Relaxed surfaces of AgGaAl2 (R-3m)

Miller indices refer to the conventional cell with roughly a = 3.0 Å, c = 25.8 Å. A slab's termination, or an adsorbate's site, needn't be the most stable one. Unless it was free, the lattice is the bulk crystal's, which may come from another functional.

A (10-14) slab (7 Ag, 14 Al and 7 Ga atoms), relaxed in r2SCAN:
28
Lattice="2.9922 0 0 0 9.2156 0 0 0 28.8251" pbc="T T F"
Ga 1.496 1.64 7.053
Ag 1.496 6.236 7.185
Al 0 8.548 7.219
Al 0 3.959 7.252
Ga 0 2.592 9.533
Al 1.496 0.32 9.568
Al 1.496 4.912 9.645
Ag 0 7.213 9.637
Al 0 1.304 11.957
Ga 1.496 3.579 11.96
Al 0 5.893 12.044
Ag 1.496 8.216 12.004
Ag 0 0 14.413
Al 1.496 2.318 14.394
Ga 0 4.608 14.413
Al 1.496 6.897 14.431
Ag 1.496 0.999 16.821
Al 0 3.323 16.781
Ga 1.496 5.637 16.865
Al 0 7.911 16.868
Ag 0 2.003 19.188
Al 1.496 4.303 19.18
Ga 0 6.624 19.292
Al 1.496 8.895 19.257
Al 0 0.668 21.607
Ag 1.496 2.979 21.64
Al 0 5.257 21.573
Ga 1.496 7.576 21.772

A (10-11) slab (12 Ag, 24 Al and 12 Ga atoms), relaxed in r2SCAN:
48
Lattice="2.9922 0 0 0 17.1739 0 0 0 29.8691" pbc="T T F"
Ga 0 12.811 7.136
Al 1.496 15.011 7.949
Al 0 6.524 8.039
Ag 1.496 8.654 8.528
Ag 0 17.168 8.489
Al 0 10.838 9.013
Al 1.496 2.143 9.166
Ga 0 4.332 9.296
Ga 1.496 13.01 9.714
Al 1.496 6.592 10.517
Al 0 15.203 10.493
Ag 1.496 0.23 11.129
Ag 0 8.862 11.096
Al 1.496 11.076 11.644
Al 0 2.491 11.651
Ga 1.496 4.658 12.271
Ga 0 13.273 12.317
Al 0 6.904 13.014
Al 1.496 15.456 13.078
Ag 0 0.523 13.659
Ag 1.496 9.132 13.655
Al 1.496 2.733 14.238
Al 0 11.353 14.263
Ga 0 4.941 14.815
Ga 1.496 13.537 15.054
Al 1.496 7.124 15.606
Al 0 15.744 15.631
Ag 1.496 0.78 16.21
Ag 0 9.345 16.214
Al 0 3.021 16.791
Al 1.496 11.573 16.855
Ga 1.496 5.204 17.552
Ga 0 13.819 17.598
Al 0 7.401 18.225
Al 1.496 15.986 18.218
Ag 0 1.073 18.74
Ag 1.496 9.615 18.773
Al 1.496 3.274 19.376
Al 0 11.886 19.352
Ga 0 5.467 20.155
Ga 1.496 14.146 20.574
Al 0 16.334 20.703
Al 1.496 7.639 20.856
Ag 0 9.824 21.341
Ag 1.496 1.309 21.38
Al 1.496 11.953 21.83
Al 0 3.466 21.92
Ga 1.496 5.666 22.733

A (10-17) slab (14 Ag, 28 Al and 14 Ga atoms), relaxed in r2SCAN:
56
Lattice="2.9922 0 0 0 20.9331 0 0 0 29.2063" pbc="T T F"
Ga 0 10.368 7.106
Al 0 18.678 7.836
Al 1.496 8.155 7.869
Ag 0 5.922 8.312
Ag 1.496 16.416 8.262
Al 0 14.252 8.843
Al 1.496 3.759 8.876
Ga 1.496 11.932 8.945
Ga 0 1.517 9.249
Al 1.496 20.166 9.659
Al 0 9.677 9.831
Ag 1.496 7.418 10.514
Ag 0 17.907 10.464
Al 1.496 15.684 10.937
Al 0 5.205 11
Ga 1.496 2.947 11.423
Ga 0 13.402 11.361
Al 1.496 11.189 11.813
Al 0 0.714 11.897
Ag 0 8.972 12.547
Ag 1.496 19.445 12.495
Al 1.496 6.708 13.132
Al 0 17.178 13.065
Ga 0 4.44 13.536
Ga 1.496 14.898 13.466
Al 1.496 2.218 14.038
Al 0 12.676 13.995
Ag 0 0 14.603
Ag 1.496 10.467 14.603
Al 0 8.257 15.212
Al 1.496 18.715 15.168
Ga 1.496 6.035 15.741
Ga 0 16.494 15.67
Al 0 3.756 16.141
Al 1.496 14.225 16.075
Ag 1.496 1.488 16.712
Ag 0 11.961 16.659
Al 0 20.219 17.31
Al 1.496 9.744 17.394
Ga 0 7.531 17.846
Ga 1.496 17.986 17.783
Al 0 15.729 18.206
Al 1.496 5.249 18.269
Ag 0 3.026 18.742
Ag 1.496 13.516 18.692
Al 0 11.256 19.375
Al 1.496 0.767 19.547
Ga 0 19.416 19.957
Ga 1.496 9.001 20.261
Al 1.496 17.175 20.33
Al 0 6.681 20.363
Ag 1.496 4.517 20.944
Ag 0 15.011 20.894
Al 1.496 12.778 21.338
Al 0 2.255 21.37
Ga 0 10.565 22.1

A (01-12) slab (6 Ag, 12 Al and 6 Ga atoms), relaxed in r2SCAN:
24
Lattice="2.9922 0 0 0 8.7163 0 0 0 29.6454" pbc="T T F"
Al 0 6.36 7.506
Ga 0 3.907 8.256
Ag 1.496 8.315 8.536
Al 0 1.594 9.496
Al 1.496 5.789 9.86
Ga 1.496 3.39 10.89
Ag 0 7.752 11.061
Al 1.496 0.998 12.148
Al 0 5.275 12.322
Ga 0 2.851 13.465
Ag 1.496 7.222 13.57
Al 0 0.425 14.812
Al 1.496 4.696 14.833
Ag 0 6.616 16.076
Ga 1.496 2.27 16.181
Al 1.496 8.563 17.324
Al 0 4.124 17.498
Ag 1.496 6.086 18.585
Ga 0 1.731 18.755
Al 0 8.048 19.785
Al 1.496 3.528 20.149
Ag 0 5.523 21.11
Ga 1.496 1.214 21.39
Al 1.496 7.478 22.139
